Relaxed point defects in Al8Sb2Te9 (P21)

Each is one defect in a periodic cell, named by the atoms that it adds and removes. Nearby atoms may have rearranged, and its site needn't be the most stable one. Unless it was free, the lattice is the bulk crystal's, which may come from another functional.

Al in place of one Te atom (Al33Sb8Te35, charge +2, atomic moments summing to 0.4 μB), relaxed in r2SCAN:
76
Lattice="0.6165 7.02 -11.3128 0.6165 -7.02 -11.3128 -15.2288 0 0.0431" pbc="T T T"
Te -1.371 -0.615 -20.734
Al -10.053 0.03 -20.356
Te -12.587 -0.734 -19.741
Al -6.254 -0.012 -19.392
Sb -8.541 -0.778 -18.391
Al -2.048 0.038 -18.302
Te -4.418 -0.972 -17.672
Sb -13.129 2.614 -17.266
Al -13.09 -0.041 -17.191
Al -0.315 -3.597 -16.649
Sb -0.28 -0.921 -16.592
Al -0.316 3.467 -16.589
Te -8.988 2.57 -16.278
Sb -4.854 -4.249 -15.564
Te -11.184 -0.827 -15.565
Al -11.363 -3.5 -15.517
Sb -4.835 2.758 -15.533
Al -11.35 3.529 -15.483
Al -4.889 0.134 -15.231
Al -7.153 -3.516 -14.573
Te -7.319 -0.825 -14.554
Al -7.145 3.503 -14.566
Te -0.778 -4.233 -14.101
Al -0.731 0.009 -14.131
Te -0.745 2.712 -14.095
Al -3.293 -3.46 -13.619
Al -3.242 3.513 -13.597
Te -3.183 -0.787 -13.408
Al -12.13 0.154 -13.246
Te -11.969 2.734 -13.151
Te -11.937 -4.179 -13.12
Te -14.312 -0.888 -12.349
Te -8.037 -4.305 -12.16
Te -8.01 2.711 -12.151
Al -7.882 0.033 -12.109
Te -10.281 -0.915 -11.53
Te -10.296 6.084 -11.527
Te -3.771 -4.501 -11.18
Te -3.669 2.669 -11.064
Al -6.124 -3.478 -10.519
Te -5.962 -0.802 -10.473
Al -6.112 3.537 -10.503
Te -6.002 6.214 -10.487
Te 0.357 2.674 -10.296
Al 0.164 -5.707 -9.895
Te -1.891 -1.067 -9.464
Al -1.866 -3.678 -9.411
Al -1.783 3.702 -9.378
Te -10.79 -4.34 -9.219
Te -10.862 2.653 -9.188
Al -10.795 -0.058 -9.034
Al -13.303 -3.799 -8.511
Te -13.269 -1.017 -8.514
Al -13.285 3.5 -8.449
Te -6.684 -4.343 -8.075
Al -6.873 -0.02 -8.073
Te -6.69 2.671 -8.07
Al -9.104 -3.361 -7.378
Al -9.127 3.615 -7.405
Al -2.572 -0.093 -7.155
Sb -9.183 -0.744 -7.082
Te -2.748 2.627 -7.104
Te -2.806 -4.346 -6.999
Te -5.004 -0.938 -6.377
Al -13.698 -0.113 -6.023
Sb -13.73 2.586 -5.989
Sb -0.881 -0.874 -5.23
Te -9.609 2.56 -4.967
Te -11.917 -0.809 -4.167
Al -5.509 0.148 -3.951
Te -7.939 -0.826 -3.271
Al -1.442 0.138 -2.818
Te -3.818 -0.815 -2.12
Al -12.695 0.296 -1.849
Al -8.51 0.041 -0.833
Te -15.035 -0.413 -0.738

Al in place of one Te atom (Al33Sb8Te35, charge -2, atomic moments summing to 0.3 μB), relaxed in r2SCAN:
76
Lattice="0.6165 7.02 -11.3128 0.6165 -7.02 -11.3128 -15.2288 0 0.0431" pbc="T T T"
Te -1.511 -0.791 -20.752
Al -10.113 0.148 -20.487
Te -12.587 -0.861 -19.815
Al -6.251 0.012 -19.346
Sb -8.583 -0.754 -18.494
Al -2.016 0.009 -18.385
Te -2.164 2.676 -18.262
Te -4.409 -0.938 -17.614
Sb -13.024 2.63 -17.454
Al -13.02 -0.04 -17.354
Al -0.291 -3.566 -16.591
Sb -0.223 -0.885 -16.643
Al -0.195 3.399 -16.629
Te -8.918 2.602 -16.313
Te -11.204 -0.864 -15.567
Al -11.327 3.439 -15.576
Sb -4.888 -4.282 -15.444
Al -11.374 -3.532 -15.425
Sb -4.868 2.738 -15.435
Al -4.908 0.114 -15.185
Te -7.336 -0.862 -14.497
Al -7.201 3.468 -14.508
Al -7.194 -3.565 -14.442
Al -0.69 0.01 -14.188
Te -0.75 -4.335 -14.091
Te -0.712 2.689 -14.097
Al -3.239 -3.522 -13.557
Al -3.208 3.489 -13.562
Te -3.131 -0.835 -13.442
Al -12.128 0.127 -13.263
Te -11.921 2.688 -13.198
Te -11.93 -4.368 -13.071
Te -14.309 -0.923 -12.392
Te -14.306 6.099 -12.388
Al -7.935 -0.001 -12.057
Te -8.023 2.68 -12.066
Te -8.138 -4.343 -12.02
Te -10.298 5.925 -11.59
Te -10.329 -0.938 -11.466
Te -3.742 -4.425 -11.08
Te -3.689 2.592 -11.058
Al -6.142 -3.535 -10.452
Te -5.993 -0.838 -10.465
Al -6.091 3.537 -10.475
Te -5.999 6.218 -10.465
Te 0.191 -4.403 -10.218
Te 0.299 2.609 -10.151
Te -2.125 -0.789 -9.437
Al -10.798 -4.345 -9.286
Al -1.92 -3.358 -9.299
Al -1.872 3.671 -9.296
Te -10.847 2.652 -9.109
Al -10.768 -0.029 -8.932
Al -13.106 -3.496 -8.689
Te -13.289 -0.77 -8.508
Al -13.274 3.525 -8.37
Al -6.855 -0.004 -8.051
Te -6.574 -4.333 -7.992
Te -6.659 2.679 -8.037
Al -9.162 -3.408 -7.6
Al -9.099 3.656 -7.355
Sb -9.103 -0.781 -7.057
Al -2.629 -0.005 -7.072
Te -2.794 2.674 -6.972
Te -5.019 -0.931 -6.306
Al -13.69 -0.085 -6.002
Sb -13.719 2.59 -5.919
Sb -0.873 -0.929 -5.311
Te -9.604 2.564 -4.909
Te -11.833 -0.881 -4.295
Al -5.512 0.113 -3.872
Te -7.929 -0.844 -3.194
Al -1.314 -0.006 -2.865
Te -3.752 -0.841 -2.114
Al -12.712 0.073 -1.955
Al -8.576 -0.015 -0.76

Te in place of one Sb atom (Al64Sb15Te73, charge +1), relaxed in r2SCAN:
152
Lattice="0.6165 14.0399 -11.3128 -0.6165 14.0399 11.3128 14.6123 0 11.2697" pbc="T T T"
Te 1.968 13.228 -8.546
Sb 1.502 9.627 -6.006
Al 1.541 13.96 -6.031
Sb 1.512 16.639 -6.01
Te 5.648 16.589 -5.014
Te 3.404 13.19 -4.305
Al 3.234 10.518 -4.207
Al 3.238 17.544 -4.207
Al 9.73 14.021 -3.928
Te 7.28 13.201 -3.261
Te 11.479 13.208 -2.137
Al 2.479 7.174 -1.994
Al 2.475 14.19 -1.994
Al 2.482 21.205 -1.997
Te 2.689 9.74 -1.846
Te 2.712 16.754 -1.847
Te 0.309 6.095 -1.124
Te 0.306 13.122 -1.129
Te 0.309 20.143 -1.129
Te 6.578 9.729 -0.833
Al 6.695 14.039 -0.797
Te 6.589 16.739 -0.83
Te 4.308 6.086 -0.24
Te 4.302 13.1 -0.24
Te 4.308 20.118 -0.239
Te 10.92 16.612 0.206
Al 8.529 10.536 0.771
Te 8.648 13.226 0.792
Al 8.524 17.586 0.789
Te 8.656 20.26 0.79
Te 12.54 13.245 1.803
Al 12.753 10.678 1.948
Al 12.773 17.705 1.966
Te 3.759 2.67 2.116
Te 3.769 9.693 2.12
Te 3.774 16.711 2.12
Te 3.766 23.734 2.115
Al 3.848 7.011 2.251
Al 3.853 14.026 2.259
Al 3.853 21.05 2.257
Al 1.324 3.525 2.849
Te 1.355 6.211 2.766
Te 1.357 13.227 2.769
Al 1.336 17.565 2.849
Te 1.355 20.251 2.765
Al 1.332 10.537 2.853
Al 1.329 24.58 2.852
Al 7.768 6.987 3.2
Te 7.943 9.678 3.213
Al 7.775 14.007 3.213
Te 7.941 16.703 3.213
Al 7.776 21.04 3.214
Te 7.942 23.734 3.214
Al 5.512 3.645 3.853
Al 5.51 10.644 3.89
Al 5.506 17.672 3.896
Al 5.503 24.681 3.889
Sb 5.463 6.258 4.176
Al 11.999 7.017 4.156
Sb 5.471 13.269 4.174
Al 11.994 14.033 4.163
Sb 5.472 20.296 4.173
Al 11.995 21.056 4.159
Sb 5.462 27.307 4.17
Te 11.815 9.686 4.261
Te 11.823 16.706 4.267
Te 9.602 6.057 4.934
Te 9.604 13.09 4.939
Te 9.603 20.12 4.941
Al 0.931 6.941 5.283
Sb 0.895 9.619 5.308
Al 0.944 13.965 5.285
Sb 0.903 16.644 5.307
Al 0.937 20.991 5.282
Sb 13.735 6.122 5.951
Al 13.686 10.451 5.98
Sb 13.728 13.129 5.955
Al 13.697 17.478 5.983
Sb 13.731 20.156 5.954
Te 5.016 9.574 6.32
Te 5.02 16.597 6.325
Te 5.012 23.623 6.325
Te 2.806 6.172 7.001
Te 2.805 13.19 7.005
Te 2.796 20.216 7.007
Sb 9.146 9.773 7.093
Al 2.627 10.519 7.104
Sb 9.147 16.784 7.096
Al 2.633 17.546 7.105
Sb 9.149 23.812 7.086
Te 9.104 2.675 7.282
Al 9.113 7.154 7.337
Al 9.108 14.161 7.371
Al 9.108 21.181 7.376
Te 6.685 6.182 8.049
Al 6.833 10.51 8.049
Te 6.674 20.22 8.05
Al 6.725 3.523 8.079
Te 6.676 13.2 8.051
Al 6.843 17.526 8.057
Al 6.839 24.522 8.057
Al 13.304 7.032 8.407
Al 13.282 14.048 8.409
Al 13.283 21.069 8.41
Te 13.264 2.685 8.479
Te 13.258 9.714 8.5
Te 13.264 16.735 8.495
Te 13.265 23.761 8.497
Al 10.768 10.53 9.012
Al 10.769 17.544 9.007
Al 10.765 24.541 9.014
Al 10.852 3.538 9.102
Te 10.838 6.192 9.134
Te 10.843 13.21 9.149
Te 10.846 20.23 9.149
Al 1.872 14.185 9.317
Te 2.079 9.729 9.461
Te 2.059 16.753 9.457
Te -0.303 13.121 10.191
Al 6.08 7.037 10.512
Te 5.974 9.719 10.465
Al 6.087 14.056 10.494
Te 5.976 16.744 10.479
Al 6.083 21.078 10.491
Te 3.697 13.098 11.073
Te 10.309 9.605 11.504
Te 10.309 16.608 11.499
Te 10.31 23.636 11.507
Al 7.912 10.544 12.082
Te 8.03 13.23 12.104
Al 7.923 17.571 12.074
Te 8.03 20.256 12.098
Te 14.306 2.582 12.385
Te 14.307 9.607 12.391
Te 14.295 16.627 12.407
Te 14.305 23.649 12.391
Te 11.918 6.223 13.107
Te 11.921 13.247 13.116
Te 11.921 20.272 13.111
Al 12.142 10.68 13.261
Al 12.124 17.709 13.254
Al 3.228 14.024 13.562
Al 7.134 14.019 14.503
Te 7.323 16.705 14.519
Al 11.412 14.049 15.473
Te 11.201 9.69 15.573
Te 11.208 16.713 15.586
Te 8.993 13.134 16.245
Al 13.078 10.44 17.29
Sb 13.128 13.121 17.263
Al 13.095 17.491 17.273
Al 12.693 14.028 19.714

Sb in place of one Te atom (Al64Sb17Te71, charge -1), relaxed in r2SCAN:
152
Lattice="0.6165 14.0399 -11.3128 -0.6165 14.0399 11.3128 14.6123 0 11.2697" pbc="T T T"
Te 1.989 13.211 -8.538
Sb 1.504 9.61 -6.005
Al 1.554 13.977 -6.046
Sb 1.509 16.651 -6.04
Te 5.641 16.599 -4.994
Te 3.409 13.19 -4.308
Al 3.238 10.523 -4.215
Al 3.246 17.51 -4.228
Al 9.721 14.152 -3.944
Te 7.286 13.194 -3.265
Te 11.466 13.199 -2.17
Al 2.488 7.167 -1.985
Al 2.48 14.188 -1.999
Al 2.479 21.193 -2
Te 2.691 9.736 -1.856
Te 2.682 16.75 -1.855
Te 0.311 6.098 -1.129
Te 0.305 13.12 -1.133
Te 0.302 20.137 -1.13
Te 6.591 9.717 -0.839
Al 6.702 14.049 -0.82
Te 6.58 16.734 -0.834
Te 4.303 6.087 -0.232
Te 4.307 13.099 -0.238
Te 4.309 20.112 -0.241
Te 10.917 16.626 0.2
Al 8.529 10.54 0.772
Te 8.642 13.226 0.791
Al 8.519 17.552 0.772
Te 8.638 20.237 0.794
Te 12.53 13.241 1.801
Al 12.752 10.679 1.948
Sb 3.805 2.725 1.957
Al 12.753 17.695 1.956
Te 3.763 9.676 2.127
Te 3.761 16.702 2.121
Te 3.763 23.713 2.134
Al 3.851 6.98 2.292
Al 3.85 14.015 2.257
Al 3.849 21.036 2.254
Al 1.429 3.48 2.797
Te 1.35 6.2 2.776
Te 1.355 13.214 2.774
Te 1.355 20.234 2.777
Al 1.332 10.524 2.862
Al 1.322 17.547 2.852
Al 1.33 24.586 2.86
Al 7.756 6.979 3.208
Te 7.942 9.677 3.209
Al 7.778 14.003 3.211
Te 7.939 16.696 3.218
Al 7.778 21.024 3.211
Te 7.935 23.712 3.209
Al 5.428 3.593 3.818
Al 5.505 10.629 3.89
Al 5.506 17.655 3.891
Al 5.509 24.7 3.888
Sb 5.452 27.308 4.147
Sb 5.484 6.229 4.195
Al 11.992 7.006 4.167
Sb 5.473 13.256 4.169
Al 11.998 14.036 4.161
Sb 5.47 20.279 4.167
Al 11.991 21.055 4.17
Te 11.824 9.678 4.262
Te 11.809 16.706 4.272
Te 9.599 6.074 4.939
Te 9.606 13.089 4.942
Te 9.602 20.105 4.948
Al 0.929 6.929 5.276
Sb 0.885 9.612 5.318
Al 0.925 13.957 5.288
Sb 0.884 16.637 5.306
Al 0.927 20.976 5.293
Sb 13.74 13.134 5.949
Sb 13.73 6.1 5.956
Al 13.694 10.457 5.977
Al 13.705 17.456 5.975
Sb 13.73 20.139 5.953
Te 5.012 9.569 6.326
Te 5.017 16.601 6.324
Te 5.01 23.612 6.319
Te 2.787 6.154 7.006
Te 2.789 13.187 7.004
Te 2.79 20.199 7.01
Sb 9.139 2.739 7.11
Sb 9.14 9.756 7.103
Al 2.624 10.517 7.105
Sb 9.148 16.775 7.088
Al 2.619 17.526 7.106
Sb 9.141 23.792 7.102
Al 9.105 7.13 7.376
Al 9.107 14.154 7.375
Al 9.102 21.167 7.38
Al 6.818 3.471 8.052
Te 6.675 6.168 8.058
Al 6.831 10.5 8.059
Te 6.682 13.191 8.058
Al 6.846 17.506 8.068
Te 6.674 20.203 8.06
Al 6.832 24.541 8.053
Al 13.287 7.022 8.41
Al 13.283 14.045 8.401
Al 13.278 21.057 8.403
Te 13.271 2.693 8.505
Te 13.257 9.71 8.491
Te 13.251 16.729 8.494
Te 13.258 23.746 8.497
Al 10.77 3.49 9.014
Al 10.764 10.52 9.009
Al 10.759 17.53 9.009
Al 10.764 24.555 9.01
Te 10.85 6.179 9.147
Te 10.847 13.203 9.15
Te 10.843 20.217 9.152
Al 1.887 14.17 9.338
Te 2.073 9.718 9.46
Te 2.076 16.742 9.46
Te -0.305 13.113 10.181
Al 6.086 7.028 10.496
Te 5.969 9.713 10.477
Al 6.056 14.046 10.499
Te 5.957 16.737 10.472
Al 6.074 21.066 10.501
Te 3.69 13.061 11.071
Te 10.299 9.603 11.503
Te 10.298 16.615 11.499
Te 10.307 23.633 11.504
Al 7.904 10.553 12.086
Te 8.017 13.234 12.098
Al 7.892 17.543 12.102
Te 8.016 20.235 12.1
Te 14.281 2.591 12.402
Te 14.3 9.612 12.397
Te 14.296 16.626 12.388
Te 14.302 23.637 12.404
Te 11.897 6.221 13.124
Te 11.919 13.243 13.119
Te 11.921 20.258 13.12
Al 12.13 10.679 13.261
Al 12.122 17.691 13.257
Al 3.232 14.146 13.558
Al 7.139 14.025 14.523
Te 7.33 16.707 14.542
Al 11.366 14.027 15.479
Te 11.2 9.69 15.58
Te 11.204 16.7 15.577
Te 8.977 13.084 16.25
Al 13.074 10.451 17.296
Sb 13.109 13.129 17.268
Al 13.07 17.461 17.297
Al 12.674 14.045 19.726
